Relaxed surfaces of MgPbGe2Cl14 (P-31c)

Miller indices refer to the conventional cell with roughly a = 6.5 Å, c = 30.9 Å. A slab's termination, or an adsorbate's site, needn't be the most stable one. Unless it was free, the lattice is the bulk crystal's, which may come from another functional.

A (0001) slab (28 Cl, 4 Ge, 2 Mg and 2 Pb atoms), relaxed in r2SCAN+rVV10 with the first 22 atoms held:
36
Lattice="6.4444 0 0 -3.2222 5.581 0 0 0 41.8564" pbc="T T F"
Ge 0 3.721 12.397
Cl -0.934 1.944 13.112
Cl 2.005 3.8 13.112
Cl -1.072 5.418 13.112
Cl 1.11 1.985 16.388
Cl -2.058 3.627 16.388
Cl 0.948 5.549 16.388
Pb 3.222 1.86 17.839
Mg 0 3.721 17.839
Cl -1.11 1.985 19.29
Cl 2.058 3.627 19.29
Cl -0.948 5.549 19.29
Cl 0.934 1.944 22.566
Cl -2.005 3.8 22.566
Cl 1.072 5.418 22.566
Ge 0 3.721 23.281
Cl 0 3.721 25.405
Cl 3.222 1.86 25.629
Ge 3.222 1.86 27.753
Cl 2.151 0.163 28.468
Cl 5.228 1.781 28.468
Cl 2.288 3.637 28.468
Cl 4.275 0.167 7.379
Cl 1.23 1.796 7.379
Cl 4.162 3.618 7.379
Ge 3.222 1.86 8.092
Cl 3.222 1.86 10.204
Cl 0 3.721 10.286
Cl 4.166 0.024 31.592
Cl 1.16 1.961 31.592
Cl 4.341 3.595 31.592
Mg 3.222 1.86 33.028
Pb 0 3.721 33.031
Cl 2.298 0.03 34.472
Cl 5.269 1.975 34.472
Cl 2.099 3.576 34.472

A (0001) slab (28 Cl, 4 Ge, 2 Mg and 2 Pb atoms), relaxed in r2SCAN+rVV10:
36
Lattice="6.4444 0 0 -3.2222 5.581 0 0 0 44.9086" pbc="T T F"
Cl 0 3.721 7.703
Ge 0 3.721 9.817
Cl -0.933 1.952 10.516
Cl 1.999 3.797 10.516
Cl -1.065 5.413 10.516
Cl 1.115 1.985 13.643
Cl -2.061 3.623 13.643
Cl 0.945 5.554 13.643
Pb 3.222 1.86 15.078
Mg 0 3.721 15.078
Cl -1.115 1.983 16.513
Cl 2.062 3.623 16.513
Cl -0.947 5.555 16.513
Cl 0.904 1.938 19.621
Cl -1.996 3.829 19.621
Cl 1.092 5.395 19.621
Ge 0 3.721 20.327
Cl 0 3.721 22.44
Cl 3.222 1.86 22.469
Ge 3.222 1.86 24.582
Cl 2.13 0.186 25.288
Cl 5.218 1.752 25.288
Cl 2.318 3.643 25.288
Cl 4.169 0.026 28.396
Cl 1.16 1.958 28.396
Cl 4.337 3.598 28.396
Mg 3.222 1.86 29.83
Pb 0 3.721 29.831
Cl 2.277 0.027 31.265
Cl 5.283 1.958 31.265
Cl 2.107 3.596 31.265
Cl 4.288 0.168 34.393
Cl 1.223 1.784 34.393
Cl 4.155 3.629 34.393
Ge 3.222 1.86 35.092
Cl 3.222 1.86 37.206

A (10-10) slab (56 Cl, 8 Ge, 4 Mg and 4 Pb atoms), relaxed in r2SCAN+rVV10:
72
Lattice="6.4444 0 0 0 30.7126 0 0 0 25.6454" pbc="T T F"
Cl 6.406 22.796 6.81
Cl 5.962 8.692 7.223
Cl 1.09 12.187 7.524
Cl 5.786 3.408 7.637
Cl 0.045 0.29 8.951
Cl 0.056 15.114 9.018
Cl 4.462 12.32 9.132
Ge 0.021 12.997 9.148
Cl 2.429 18.163 9.074
Pb 6.339 22.914 9.201
Cl 4.066 27.793 9.168
Ge 0.224 2.377 9.259
Cl 4.423 6.207 9.35
Mg 6.347 7.85 9.265
Cl 2.074 9.117 9.255
Cl 4.224 21.505 9.284
Cl 1.978 24.379 9.254
Cl 2.268 2.912 9.391
Cl 1.089 21.384 10.744
Cl 5.14 24.524 10.663
Cl 1.084 6.233 10.769
Cl 3.305 15.373 10.919
Ge 3.337 17.481 10.865
Cl 5.336 18.183 10.94
Pb 3.193 7.696 10.985
Cl 0.936 12.405 10.973
Mg 3.108 22.972 10.99
Cl 1.141 27.803 11.001
Ge 3.157 28.454 10.968
Cl 3.236 30.563 11.043
Cl 5.672 2.901 11.055
Cl 5.304 9.153 11.087
Cl 2.268 18.265 12.518
Cl 4.197 27.626 12.615
Cl 4.087 21.574 12.724
Cl 2.141 24.406 12.698
Cl 4.087 6.218 12.922
Cl 2.141 9.05 12.947
Cl 4.197 12.269 13.031
Cl 2.268 2.908 13.127
Cl 1.141 12.446 14.645
Cl 3.236 15.206 14.603
Cl 5.672 18.257 14.591
Cl 5.304 24.51 14.558
Cl 3.305 0.017 14.726
Cl 5.336 2.827 14.705
Mg 3.108 7.615 14.655
Ge 3.157 13.098 14.678
Pb 3.193 23.052 14.661
Cl 0.936 27.761 14.672
Ge 3.337 2.125 14.781
Cl 1.089 6.027 14.901
Cl 1.084 21.59 14.877
Cl 5.14 9.168 14.982
Cl 2.268 18.269 16.254
Cl 4.423 21.564 16.296
Cl 4.224 6.149 16.361
Pb 6.339 7.558 16.444
Cl 1.978 9.023 16.392
Ge 0.224 17.734 16.387
Mg 6.347 23.206 16.38
Cl 2.074 24.473 16.39
Cl 4.066 12.437 16.477
Cl 4.462 27.676 16.513
Ge 0.021 28.353 16.498
Cl 2.429 2.807 16.572
Cl 0.056 30.47 16.627
Cl 0.045 15.646 16.694
Cl 5.786 18.765 18.008
Cl 1.09 27.543 18.121
Cl 5.962 24.049 18.423
Cl 6.406 7.44 18.835

A (10-13) slab (84 Cl, 12 Ge, 6 Mg and 6 Pb atoms), relaxed in r2SCAN+rVV10 with the first 39 atoms held:
108
Lattice="6.4444 0 0 3.2222 34.9799 0 0 0 29.0302" pbc="T T F"
Mg 3.222 21.115 11.906
Cl 8.733 33.159 12.02
Cl 4.387 1.861 12.11
Cl 5.28 22.434 12.519
Cl 4.156 26.116 12.609
Mg 6.444 3.18 12.723
Cl 4.17 18.965 12.817
Cl 5.511 15.143 12.984
Cl 6.444 11.8 13.185
Cl 2.058 4.409 13.499
Cl 1.072 8.143 13.496
Cl 1.11 1.075 13.552
Cl 5.373 32.15 13.87
Cl 6.444 28.845 14.001
Ge 6.444 13.665 14.201
Cl 2.274 21.514 14.206
Cl 7.661 25.227 14.239
Pb 3.222 2.289 14.356
Ge 3.222 25.893 14.511
Cl 2.005 14.255 14.613
Cl 7.554 18 14.588
Cl 5.335 3.623 14.941
Cl 4.439 7.368 14.916
Ge 6.444 30.71 15.018
Pb 3.222 19.334 15.173
Cl 4.17 0.109 15.323
Ge 6.444 7.958 15.328
Cl 8.45 31.376 15.291
Cl 3.222 27.758 15.528
Cl 4.294 24.453 15.659
Cl 5.373 13.481 16.034
Cl 4.387 17.214 16.03
Cl 5.335 20.548 15.977
Cl 6.444 9.823 16.344
Cl 0.934 6.48 16.545
Cl 2.274 2.658 16.712
Mg 6.444 18.443 16.806
Cl 5.511 30.487 16.92
Cl 4.387 34.169 17.01
Cl 1.416 5.081 7.269
Cl 7.266 28.797 7.873
Cl 7.207 21.849 8.064
Cl 5.981 25.209 8.14
Cl 2.338 17.888 8.252
Cl 3.32 14.587 8.366
Mg 3.293 5.742 8.52
Cl 4.487 3.711 8.589
Cl 5.168 7.161 8.55
Cl 4.259 10.855 8.722
Cl 3.294 31.707 9.039
Cl 8.65 34.975 9.083
Ge 3.288 16.409 9.441
Pb 6.506 5.071 9.602
Cl 4.266 20.74 9.7
Cl 4.37 28.17 9.655
Cl 5.277 17.017 9.84
Cl 5.213 24.478 9.822
Ge 6.414 28.711 9.816
Cl 1.216 10.12 10.147
Ge 3.261 33.496 10.176
Cl 1.062 2.869 10.438
Cl 2.099 6.515 10.396
Pb 6.483 21.799 10.37
Cl 5.25 34.146 10.496
Ge 3.213 10.699 10.565
Cl 6.578 30.591 10.745
Cl 7.445 27.229 10.93
Cl 8.474 23.198 11.143
Cl 2.22 16.166 11.247
Cl 7.624 19.766 11.227
Cl 3.228 12.563 11.546
Cl 4.153 9.226 11.76
Cl 5.393 5.335 11.881
Cl 2.053 19.818 17.363
Cl 7.352 23.505 17.43
Cl 7.425 16.298 17.477
Mg 3.218 0.452 17.674
Cl 2.219 12.546 17.825
Cl 3.209 9.234 18.025
Cl 4.214 5.52 18.229
Cl 5.307 1.656 18.305
Cl 7.563 33.341 18.364
Cl 8.653 29.477 18.554
Cl 3.23 26.178 18.834
Ge 3.22 11.102 19.021
Cl 5.436 18.899 18.988
Cl 4.416 22.621 19.025
Cl 4.384 15.407 19.285
Ge 6.427 23.212 19.32
Pb 3.22 34.514 19.31
Cl 5.215 11.718 19.351
Mg 2.196 16.089 19.442
Cl 1.178 4.646 19.641
Cl 2.096 0.96 19.798
Ge 3.225 28.079 19.773
Ge 3.171 5.23 20.056
Cl 5.224 28.703 20.076
Cl 4.225 32.396 20.083
Cl 7.482 21.706 20.364
Cl 6.483 25.013 20.424
Cl 1.98 18.051 20.731
Cl 2.207 10.926 20.867
Cl 7.285 14.832 20.889
Pb 5.714 17.116 20.969
Cl 3.152 7.052 21.134
Cl 4.143 3.74 21.19
Cl 5.406 0.056 21.481
Cl 8.678 27.93 21.635

A (0001) slab (56 Cl, 8 Ge, 4 Mg and 4 Pb atoms), relaxed in r2SCAN+rVV10 with the first 38 atoms held:
72
Lattice="6.4444 0 0 -3.2222 5.581 0 0 0 75.6212" pbc="T T F"
Cl 0 3.721 22.342
Cl 3.222 1.86 22.566
Ge 3.222 1.86 24.69
Cl 2.151 0.163 25.405
Cl 5.228 1.781 25.405
Cl 2.288 3.637 25.405
Cl 4.17 0.032 28.681
Cl 1.165 1.954 28.681
Cl 4.332 3.596 28.681
Mg 3.222 1.86 30.132
Pb 0 3.721 30.132
Cl 2.274 0.032 31.584
Cl 5.28 1.954 31.584
Cl 2.113 3.596 31.584
Cl 4.294 0.163 34.86
Cl 1.217 1.781 34.86
Cl 4.156 3.637 34.86
Ge 3.222 1.86 35.575
Cl 3.222 1.86 37.699
Cl 0 3.721 37.923
Ge 0 3.721 40.047
Cl -0.934 1.944 40.761
Cl 2.005 3.8 40.761
Cl -1.072 5.418 40.761
Cl 1.11 1.985 44.038
Cl -2.058 3.627 44.038
Cl 0.948 5.549 44.038
Pb 3.222 1.86 45.489
Mg 0 3.721 45.489
Cl -1.11 1.985 46.94
Cl 2.058 3.627 46.94
Cl -0.948 5.549 46.94
Cl 0.934 1.944 50.216
Cl -2.005 3.8 50.216
Cl 1.072 5.418 50.216
Ge 0 3.721 50.931
Cl 0 3.721 53.055
Cl 3.222 1.86 53.279
Cl 0 3.721 7.602
Ge 0 3.721 9.715
Cl -0.934 1.953 10.415
Cl 1.998 3.796 10.415
Cl -1.064 5.413 10.415
Cl 1.115 1.986 13.555
Cl -2.06 3.622 13.555
Cl 0.945 5.554 13.555
Pb 3.222 1.86 14.99
Mg 0 3.721 14.991
Cl -1.115 1.984 16.425
Cl 2.062 3.623 16.425
Cl -0.946 5.555 16.425
Cl 0.924 1.946 19.534
Cl -1.999 3.807 19.534
Cl 1.075 5.408 19.534
Ge 0 3.721 20.233
Ge 3.222 1.86 55.389
Cl 2.148 0.173 56.087
Cl 5.221 1.774 56.087
Cl 2.298 3.635 56.087
Cl 4.169 0.026 59.196
Cl 1.16 1.958 59.196
Cl 4.338 3.597 59.196
Mg 3.222 1.86 60.63
Pb 0 3.721 60.631
Cl 2.277 0.027 62.066
Cl 5.282 1.959 62.066
Cl 2.107 3.595 62.066
Cl 4.286 0.168 65.207
Cl 1.224 1.785 65.207
Cl 4.156 3.628 65.207
Ge 3.222 1.86 65.906
Cl 3.222 1.86 68.02
